Relaxed surfaces of Ni4VTa7O24 (P1)

Miller indices refer to the conventional cell with roughly a = 9.4 Å, b = 4.7 Å, c = 9.1 Å, alpha = 90.0°, beta = 90.0°, gamma = 90.0°. A slab's termination, or an adsorbate's site, needn't be the most stable one. Unless it was free, the lattice is the bulk crystal's, which may come from another functional.

A (100) slab (4 Ni, 24 O, 7 Ta and 1 V atoms), relaxed in r2SCAN with the first 18 atoms held:
36
Lattice="4.708 0 0 0.0113 9.024 0 0 0 23.8888" pbc="T T F"
O 1.648 0.022 6.195
O 1.784 2.94 6.167
O 1.81 6.103 6.151
Ta 2.208 1.554 7.248
Ni 2.379 4.515 7.202
Ta 2.269 7.519 7.182
O 3.466 0.014 7.919
O 3.437 2.921 8.093
O 3.48 6.14 8.057
O 0.97 1.555 8.65
O 1.042 7.513 8.619
O 0.953 4.502 8.689
Ta 0.077 6.022 9.469
Ta 4.578 2.964 9.646
Ni 4.683 9.018 9.553
O 3.699 1.542 10.547
O 3.776 4.513 10.46
O 3.746 7.444 10.484
O 1.376 2.933 11.01
O 1.395 6.072 10.981
O 1.392 0.014 11.084
Ta 2.354 7.525 11.871
Ta 2.247 1.529 12.043
Ni 2.299 4.493 11.991
O 3.295 9.019 12.824
O 3.371 2.973 12.898
O 3.331 6.043 12.856
O 1.09 7.385 13.368
O 1.029 1.613 13.456
O 1.056 4.441 13.576
Ta 4.606 6.013 14.216
V 4.488 3.035 14.258
Ni 0.03 9.019 14.253
O 4.127 1.729 15.199
O 3.946 4.42 15.194
O 4.209 7.409 15.317

A (100) slab (4 Ni, 24 O, 7 Ta and 1 V atoms), relaxed in r2SCAN with the first 18 atoms held:
36
Lattice="4.708 0 0 0.0113 9.024 0 0 0 23.8888" pbc="T T F"
O 4.21 7.382 6.085
O 4.106 1.712 6.205
O 3.952 4.404 6.209
V 4.464 3.015 7.153
Ta 4.629 5.991 7.188
Ni 4.717 8.995 7.154
O 1.05 4.414 7.85
O 0.986 1.592 7.96
O 1.09 7.362 8.043
O 3.34 2.948 8.504
O 3.34 6.01 8.545
O 3.268 9.008 8.575
Ta 2.195 1.51 9.369
Ni 2.321 4.473 9.449
Ta 2.403 7.476 9.525
O 1.377 2.935 10.433
O 1.376 6.051 10.426
O 1.417 9.011 10.353
O 3.705 1.541 10.869
O 3.759 7.426 10.921
O 3.754 4.489 10.98
Ta 4.604 2.919 11.809
Ta 0.016 5.942 11.896
Ni 4.664 8.997 11.888
O 0.96 4.471 12.719
O 0.983 1.523 12.771
O 1.012 7.461 12.776
O 3.444 2.885 13.338
O 3.465 6.103 13.341
O 3.467 9.008 13.509
Ta 2.209 1.511 14.193
Ni 2.372 4.484 14.213
Ta 2.235 7.473 14.199
O 1.631 9.004 15.207
O 1.788 2.908 15.261
O 1.796 6.068 15.252

A (100) slab with CO added as an adsorbate (1 C, 8 Ni, 49 O, 14 Ta and 2 V atoms), relaxed in r2SCAN with the first 36 atoms held:
74
Lattice="-9.416 0 0 4.6967 -9.024 0 0 0 23.8888" pbc="T T F"
O -5.217 -1.642 6.085
O -0.509 -1.642 6.085
O -5.322 -7.312 6.205
O -0.614 -7.312 6.205
O -5.476 -4.62 6.209
O -0.768 -4.62 6.209
V -4.963 -6.009 7.153
V -0.255 -6.009 7.153
Ta -4.798 -3.033 7.188
Ta -0.09 -3.033 7.188
Ni -4.711 -0.029 7.154
Ni -0.003 -0.029 7.154
O -3.669 -4.611 7.85
O 1.039 -4.611 7.85
O -3.733 -7.432 7.96
O 0.975 -7.432 7.96
O -8.338 -1.662 8.043
O -3.63 -1.662 8.043
O -6.087 -6.076 8.504
O -1.379 -6.076 8.504
O -6.087 -3.014 8.545
O -1.379 -3.014 8.545
O -6.159 -0.016 8.575
O -1.451 -0.016 8.575
Ta -2.524 -7.514 9.369
Ta 2.184 -7.514 9.369
Ni -2.399 -4.551 9.449
Ni 2.309 -4.551 9.449
Ta -7.024 -1.548 9.525
Ta -2.316 -1.548 9.525
O -3.342 -6.089 10.433
O 1.366 -6.089 10.433
O -3.343 -2.973 10.426
O 1.365 -2.973 10.426
O -8.01 -0.013 10.353
O -3.302 -0.013 10.353
O -1.019 -7.481 10.874
O 3.691 -7.471 10.87
O -5.674 -1.606 10.921
O -0.965 -1.598 10.927
O -5.685 -4.533 10.979
O -0.972 -4.533 10.988
Ta -4.812 -6.088 11.815
Ta -0.113 -6.105 11.806
Ta -4.685 -3.099 11.908
Ta 0.007 -3.078 11.89
Ni -4.765 -0.036 11.877
Ni -0.056 -0.016 11.878
O 0.985 -7.511 12.748
O -3.764 -4.562 12.706
O 0.949 -4.552 12.714
O -3.735 -7.501 12.769
O -8.399 -1.553 12.752
O -3.704 -1.564 12.773
O -1.238 -6.16 13.364
O -5.976 -6.134 13.353
O -5.951 -2.926 13.359
O -1.214 -2.895 13.372
O -5.956 -0.021 13.504
O -1.249 -0.007 13.505
Ta -2.501 -7.524 14.18
Ta 2.195 -7.502 14.178
Ni -7.053 -4.537 14.195
Ta -7.192 -1.559 14.183
Ta -2.474 -1.536 14.188
Ni -2.041 -4.538 14.484
O 1.73 -6.104 15.239
O -7.678 -2.962 15.231
O -7.791 -0.033 15.196
O -3.084 -0.005 15.197
O -2.896 -6.158 15.301
O -2.891 -2.909 15.294
C -0.759 -4.531 15.969
O -0.313 -4.522 16.999

A (100) slab with CO added as an adsorbate (1 C, 8 Ni, 49 O, 14 Ta and 2 V atoms), relaxed in r2SCAN with the first 36 atoms held:
74
Lattice="-9.416 0 0 4.6967 -9.024 0 0 0 23.8888" pbc="T T F"
O -5.217 -1.642 6.085
O -0.509 -1.642 6.085
O -5.322 -7.312 6.205
O -0.614 -7.312 6.205
O -5.476 -4.62 6.209
O -0.768 -4.62 6.209
V -4.963 -6.009 7.153
V -0.255 -6.009 7.153
Ta -4.798 -3.033 7.188
Ta -0.09 -3.033 7.188
Ni -4.711 -0.029 7.154
Ni -0.003 -0.029 7.154
O -3.669 -4.611 7.85
O 1.039 -4.611 7.85
O -3.733 -7.432 7.96
O 0.975 -7.432 7.96
O -8.338 -1.662 8.043
O -3.63 -1.662 8.043
O -6.087 -6.076 8.504
O -1.379 -6.076 8.504
O -6.087 -3.014 8.545
O -1.379 -3.014 8.545
O -6.159 -0.016 8.575
O -1.451 -0.016 8.575
Ta -2.524 -7.514 9.369
Ta 2.184 -7.514 9.369
Ni -2.399 -4.551 9.449
Ni 2.309 -4.551 9.449
Ta -7.024 -1.548 9.525
Ta -2.316 -1.548 9.525
O -3.342 -6.089 10.433
O 1.366 -6.089 10.433
O -3.343 -2.973 10.426
O 1.365 -2.973 10.426
O -8.01 -0.013 10.353
O -3.302 -0.013 10.353
O -1.012 -7.489 10.865
O 3.694 -7.478 10.857
O -5.669 -1.6 10.93
O -0.966 -1.601 10.927
O -5.665 -4.506 10.983
O -0.971 -4.528 10.977
Ta -4.845 -6.074 11.789
Ta -0.123 -6.103 11.798
Ta 0 -3.08 11.896
Ta -4.662 -3.04 11.927
Ni -4.747 -0.038 11.895
Ni -0.066 -0.012 11.88
O -3.76 -4.558 12.714
O 0.942 -4.556 12.715
O -3.753 -7.489 12.764
O 0.951 -7.499 12.766
O -8.422 -1.558 12.768
O -3.662 -1.563 12.799
O -6.005 -6.132 13.317
O -1.292 -6.141 13.325
O -5.957 -2.927 13.357
O -1.249 -2.944 13.369
O 3.42 -9.012 13.478
O -5.962 -0.019 13.511
Ta -2.521 -7.525 14.172
Ta 2.192 -7.527 14.17
Ni -2.375 -4.578 14.197
Ni 2.354 -4.549 14.208
Ta -7.19 -1.563 14.18
Ta -2.436 -1.584 14.289
O -7.674 -2.953 15.244
O -3.065 -3.017 15.211
O -7.817 -0.037 15.189
O -3.103 -0.026 15.214
O -2.919 -6.146 15.275
O 1.805 -6.13 15.264
C -0.875 -1.601 16.161
O -0.403 -1.643 17.176

A (100) slab with CO added as an adsorbate (1 C, 8 Ni, 49 O, 14 Ta and 2 V atoms), relaxed in r2SCAN with the first 36 atoms held:
74
Lattice="-9.416 0 0 4.6967 -9.024 0 0 0 23.8888" pbc="T T F"
O -3.071 -9.002 6.195
O 1.637 -9.002 6.195
O -2.936 -6.084 6.167
O 1.772 -6.084 6.167
O -7.618 -2.921 6.151
O -2.91 -2.921 6.151
Ta -2.511 -7.47 7.248
Ta 2.197 -7.47 7.248
Ni -7.049 -4.509 7.202
Ni -2.341 -4.509 7.202
Ta -7.159 -1.505 7.182
Ta -2.451 -1.505 7.182
O -1.253 -9.01 7.919
O 3.455 -9.01 7.919
O -5.99 -6.103 8.093
O -1.282 -6.103 8.093
O -5.947 -2.884 8.057
O -1.239 -2.884 8.057
O -3.75 -7.469 8.65
O 0.958 -7.469 8.65
O -8.385 -1.511 8.619
O -3.677 -1.511 8.619
O -3.766 -4.523 8.689
O 0.942 -4.523 8.689
Ta -4.642 -3.002 9.469
Ta 0.066 -3.002 9.469
Ta -4.85 -6.06 9.646
Ta -0.142 -6.06 9.646
Ni -4.744 -0.006 9.553
Ni -0.036 -0.006 9.553
O -1.02 -7.482 10.547
O 3.688 -7.482 10.547
O -5.651 -4.511 10.46
O -0.943 -4.511 10.46
O -5.682 -1.58 10.484
O -0.974 -1.58 10.484
O -3.34 -6.092 10.995
O 1.367 -6.086 11.006
O 1.381 -2.951 10.99
O -3.334 -2.947 10.993
O 1.374 -9.017 11.086
O -8.018 -0.016 11.084
Ta -7.035 -1.538 11.901
Ta -2.364 -1.501 11.87
Ta -2.498 -7.526 12.016
Ta 2.229 -7.494 12.037
Ni -2.432 -4.545 11.985
Ni 2.301 -4.522 12
O -1.393 -2.988 12.847
O -6.129 -0.002 12.816
O -1.431 -0.003 12.824
O -6.077 -6.051 12.898
O -1.364 -6.06 12.894
O -6.058 -2.983 12.878
O -3.71 -7.426 13.426
O 1.002 -7.404 13.444
O -8.333 -1.63 13.385
O -3.612 -1.627 13.41
O -3.702 -4.623 13.541
O 1.038 -4.581 13.58
Ni -0.021 -8.98 14.24
V -4.942 -5.958 14.238
V -0.249 -5.972 14.24
Ta -0.111 -2.997 14.198
Ni -4.709 -9.014 14.254
Ta -4.783 -2.967 14.301
O -5.264 -7.273 15.2
O -0.591 -7.266 15.209
O -5.501 -4.584 15.199
O -0.8 -4.582 15.178
O -0.554 -1.619 15.314
O -5.365 -1.535 15.275
C -3.246 -3.061 16.198
O -2.766 -3.058 17.211

A (100) slab (8 Ni, 48 O, 14 Ta and 2 V atoms), relaxed in r2SCAN with the first 36 atoms held:
72
Lattice="-9.416 0 0 4.6967 -9.024 0 0 0 23.8888" pbc="T T F"
O -3.071 -9.002 6.195
O 1.637 -9.002 6.195
O -2.936 -6.084 6.167
O 1.772 -6.084 6.167
O -7.618 -2.921 6.151
O -2.91 -2.921 6.151
Ta -2.511 -7.47 7.248
Ta 2.197 -7.47 7.248
Ni -7.049 -4.509 7.202
Ni -2.341 -4.509 7.202
Ta -7.159 -1.505 7.182
Ta -2.451 -1.505 7.182
O -1.253 -9.01 7.919
O 3.455 -9.01 7.919
O -5.99 -6.103 8.093
O -1.282 -6.103 8.093
O -5.947 -2.884 8.057
O -1.239 -2.884 8.057
O -3.75 -7.469 8.65
O 0.958 -7.469 8.65
O -8.385 -1.511 8.619
O -3.677 -1.511 8.619
O -3.766 -4.523 8.689
O 0.942 -4.523 8.689
Ta -4.642 -3.002 9.469
Ta 0.066 -3.002 9.469
Ta -4.85 -6.06 9.646
Ta -0.142 -6.06 9.646
Ni -4.744 -0.006 9.553
Ni -0.036 -0.006 9.553
O -1.02 -7.482 10.547
O 3.688 -7.482 10.547
O -5.651 -4.511 10.46
O -0.943 -4.511 10.46
O -5.682 -1.58 10.484
O -0.974 -1.58 10.484
O -3.343 -6.091 11.01
O 1.365 -6.091 11.01
O -3.325 -2.953 10.983
O 1.383 -2.953 10.982
O -3.327 -9.01 11.083
O 1.381 -9.01 11.084
Ta -7.073 -1.5 11.872
Ta -2.365 -1.5 11.871
Ta -2.473 -7.496 12.042
Ta 2.236 -7.496 12.042
Ni -2.421 -4.532 11.991
Ni 2.287 -4.532 11.991
O -6.132 -0.006 12.824
O -1.424 -0.006 12.824
O -6.056 -6.052 12.899
O -1.348 -6.052 12.898
O -6.096 -2.982 12.856
O -1.388 -2.981 12.856
O -8.337 -1.638 13.369
O -3.629 -1.638 13.369
O -3.69 -7.412 13.456
O 1.018 -7.412 13.456
O -3.662 -4.583 13.578
O 1.045 -4.583 13.577
Ta -4.821 -3.01 14.216
Ta -0.114 -3.011 14.216
V -4.938 -5.989 14.258
V -0.231 -5.989 14.257
Ni -9.398 -0.005 14.253
Ni -4.69 -0.005 14.252
O -5.298 -7.294 15.201
O -0.592 -7.295 15.2
O -5.481 -4.604 15.194
O -0.773 -4.605 15.194
O -5.218 -1.615 15.318
O -0.51 -1.614 15.317

A (100) slab (8 Ni, 48 O, 14 Ta and 2 V atoms), relaxed in HSE06+D4 with the first 36 atoms held:
72
Lattice="-9.416 0 0 4.6967 -9.024 0 0 0 23.8888" pbc="T T F"
O -3.071 -9.002 6.195
O 1.637 -9.002 6.195
O -2.936 -6.084 6.167
O 1.772 -6.084 6.167
O -7.618 -2.921 6.151
O -2.91 -2.921 6.151
Ta -2.511 -7.47 7.248
Ta 2.197 -7.47 7.248
Ni -7.049 -4.509 7.202
Ni -2.341 -4.509 7.202
Ta -7.159 -1.505 7.182
Ta -2.451 -1.505 7.182
O -1.253 -9.01 7.919
O 3.455 -9.01 7.919
O -5.99 -6.103 8.093
O -1.282 -6.103 8.093
O -5.947 -2.884 8.057
O -1.239 -2.884 8.057
O -3.75 -7.469 8.65
O 0.958 -7.469 8.65
O -8.385 -1.511 8.619
O -3.677 -1.511 8.619
O -3.766 -4.523 8.689
O 0.942 -4.523 8.689
Ta -4.642 -3.002 9.469
Ta 0.066 -3.002 9.469
Ta -4.85 -6.06 9.646
Ta -0.142 -6.06 9.646
Ni -4.744 -0.006 9.553
Ni -0.036 -0.006 9.553
O -1.02 -7.482 10.547
O 3.688 -7.482 10.547
O -5.651 -4.511 10.46
O -0.943 -4.511 10.46
O -5.682 -1.58 10.484
O -0.974 -1.58 10.484
O -3.345 -6.098 10.996
O 1.363 -6.098 10.996
O -3.327 -2.941 10.965
O 1.381 -2.941 10.965
O -3.318 -9.011 11.073
O 1.39 -9.011 11.073
Ta -7.072 -1.495 11.854
Ta -2.364 -1.495 11.854
Ta -2.478 -7.498 12.027
Ta 2.23 -7.498 12.027
Ni -2.432 -4.527 11.976
Ni 2.276 -4.527 11.976
O -6.102 -2.967 12.84
O -1.394 -2.967 12.84
O -6.153 -0.006 12.812
O -1.445 -0.006 12.812
O -6.063 -6.07 12.889
O -1.355 -6.07 12.889
O -8.348 -1.648 13.333
O -3.64 -1.648 13.333
O -3.707 -7.411 13.421
O 1.001 -7.411 13.421
O -3.677 -4.586 13.578
O 1.031 -4.586 13.578
V -4.952 -5.973 14.233
V -0.244 -5.973 14.233
Ta -4.821 -3.01 14.186
Ta -0.113 -3.01 14.186
Ni -9.391 -0.007 14.226
Ni -4.683 -0.007 14.226
O -5.519 -4.605 15.14
O -0.811 -4.605 15.14
O -5.27 -7.241 15.197
O -0.562 -7.241 15.197
O -5.195 -1.629 15.299
O -0.487 -1.629 15.299

A (100) slab with CO added as an adsorbate (1 C, 8 Ni, 49 O, 14 Ta and 2 V atoms), relaxed in HSE06+D4 with the first 36 atoms held:
74
Lattice="-9.416 0 0 4.6967 -9.024 0 0 0 23.8888" pbc="T T F"
O -3.071 -9.002 6.195
O 1.637 -9.002 6.195
O -2.936 -6.084 6.167
O 1.772 -6.084 6.167
O -7.618 -2.921 6.151
O -2.91 -2.921 6.151
Ta -2.511 -7.47 7.248
Ta 2.197 -7.47 7.248
Ni -7.049 -4.509 7.202
Ni -2.341 -4.509 7.202
Ta -7.159 -1.505 7.182
Ta -2.451 -1.505 7.182
O -1.253 -9.01 7.919
O 3.455 -9.01 7.919
O -5.99 -6.103 8.093
O -1.282 -6.103 8.093
O -5.947 -2.884 8.057
O -1.239 -2.884 8.057
O -3.75 -7.469 8.65
O 0.958 -7.469 8.65
O -8.385 -1.511 8.619
O -3.677 -1.511 8.619
O -3.766 -4.523 8.689
O 0.942 -4.523 8.689
Ta -4.642 -3.002 9.469
Ta 0.066 -3.002 9.469
Ta -4.85 -6.06 9.646
Ta -0.142 -6.06 9.646
Ni -4.744 -0.006 9.553
Ni -0.036 -0.006 9.553
O -1.02 -7.482 10.547
O 3.688 -7.482 10.547
O -5.651 -4.511 10.46
O -0.943 -4.511 10.46
O -5.682 -1.58 10.484
O -0.974 -1.58 10.484
O -3.345 -6.11 10.997
O 1.366 -6.093 10.983
O -3.331 -2.943 10.967
O 1.376 -2.929 10.967
O -3.313 -9.011 11.078
O 1.381 -9.016 11.077
Ta -7.057 -1.49 11.864
Ta -2.364 -1.5 11.851
Ta -2.464 -7.508 12.035
Ta 2.222 -7.497 12.019
Ni -2.435 -4.535 11.968
Ni 2.27 -4.525 11.965
O -6.108 -2.983 12.825
O -1.386 -2.97 12.823
O -6.135 -0.01 12.823
O -1.461 -0.006 12.817
O -6.059 -6.074 12.872
O -1.356 -6.058 12.879
O -3.631 -1.679 13.347
O -8.338 -1.633 13.345
O -3.694 -7.416 13.429
O 0.997 -7.356 13.407
O -3.676 -4.617 13.574
O 1.034 -4.568 13.577
V -4.956 -6.002 14.222
V -0.245 -5.949 14.219
Ta -4.82 -3.043 14.164
Ta -0.114 -2.995 14.176
Ni -9.387 -0.008 14.214
Ni -4.577 -0.015 14.329
O -5.518 -4.645 15.13
O -0.815 -4.575 15.129
O -5.301 -7.279 15.177
O -0.575 -7.185 15.215
O -5.234 -1.733 15.335
O -0.525 -1.618 15.288
C 1.454 -9.007 15.902
O 1.983 -8.998 16.883

A (100) slab with CO added as an adsorbate (1 C, 8 Ni, 49 O, 14 Ta and 2 V atoms), relaxed in HSE06+D4 with the first 36 atoms held:
74
Lattice="-9.416 0 0 4.6967 -9.024 0 0 0 23.8888" pbc="T T F"
O -3.071 -9.002 6.195
O 1.637 -9.002 6.195
O -2.936 -6.084 6.167
O 1.772 -6.084 6.167
O -7.618 -2.921 6.151
O -2.91 -2.921 6.151
Ta -2.511 -7.47 7.248
Ta 2.197 -7.47 7.248
Ni -7.049 -4.509 7.202
Ni -2.341 -4.509 7.202
Ta -7.159 -1.505 7.182
Ta -2.451 -1.505 7.182
O -1.253 -9.01 7.919
O 3.455 -9.01 7.919
O -5.99 -6.103 8.093
O -1.282 -6.103 8.093
O -5.947 -2.884 8.057
O -1.239 -2.884 8.057
O -3.75 -7.469 8.65
O 0.958 -7.469 8.65
O -8.385 -1.511 8.619
O -3.677 -1.511 8.619
O -3.766 -4.523 8.689
O 0.942 -4.523 8.689
Ta -4.642 -3.002 9.469
Ta 0.066 -3.002 9.469
Ta -4.85 -6.06 9.646
Ta -0.142 -6.06 9.646
Ni -4.744 -0.006 9.553
Ni -0.036 -0.006 9.553
O -1.02 -7.482 10.547
O 3.688 -7.482 10.547
O -5.651 -4.511 10.46
O -0.943 -4.511 10.46
O -5.682 -1.58 10.484
O -0.974 -1.58 10.484
O -3.342 -6.096 10.978
O 1.368 -6.093 10.988
O -3.338 -2.934 10.977
O 1.378 -2.941 10.973
O 1.384 -9.018 11.076
O -8.008 -0.017 11.067
Ta -7.039 -1.527 11.876
Ta -2.362 -1.496 11.854
Ta -2.504 -7.523 12.001
Ta 2.223 -7.495 12.024
Ni -2.444 -4.539 11.971
Ni 2.289 -4.52 11.982
O -1.397 -2.976 12.829
O -6.15 -0.002 12.799
O -1.454 -0.003 12.815
O -6.086 -6.07 12.891
O -1.38 -6.079 12.891
O -6.064 -2.971 12.852
O -8.34 -1.639 13.349
O -3.734 -7.436 13.379
O 0.978 -7.396 13.402
O -3.617 -1.637 13.38
O -3.716 -4.629 13.548
O 1.021 -4.585 13.576
Ni -4.7 -9.015 14.226
Ni -0.017 -8.982 14.208
V -0.265 -5.958 14.219
V -4.956 -5.931 14.216
Ta -0.108 -2.996 14.166
Ta -4.793 -2.96 14.263
O -5.546 -4.574 15.14
O -0.832 -4.58 15.126
O -5.207 -7.202 15.21
O -0.558 -7.213 15.211
O -5.361 -1.543 15.249
O -0.537 -1.633 15.29
C -3.264 -3.085 16.188
O -2.777 -3.087 17.19
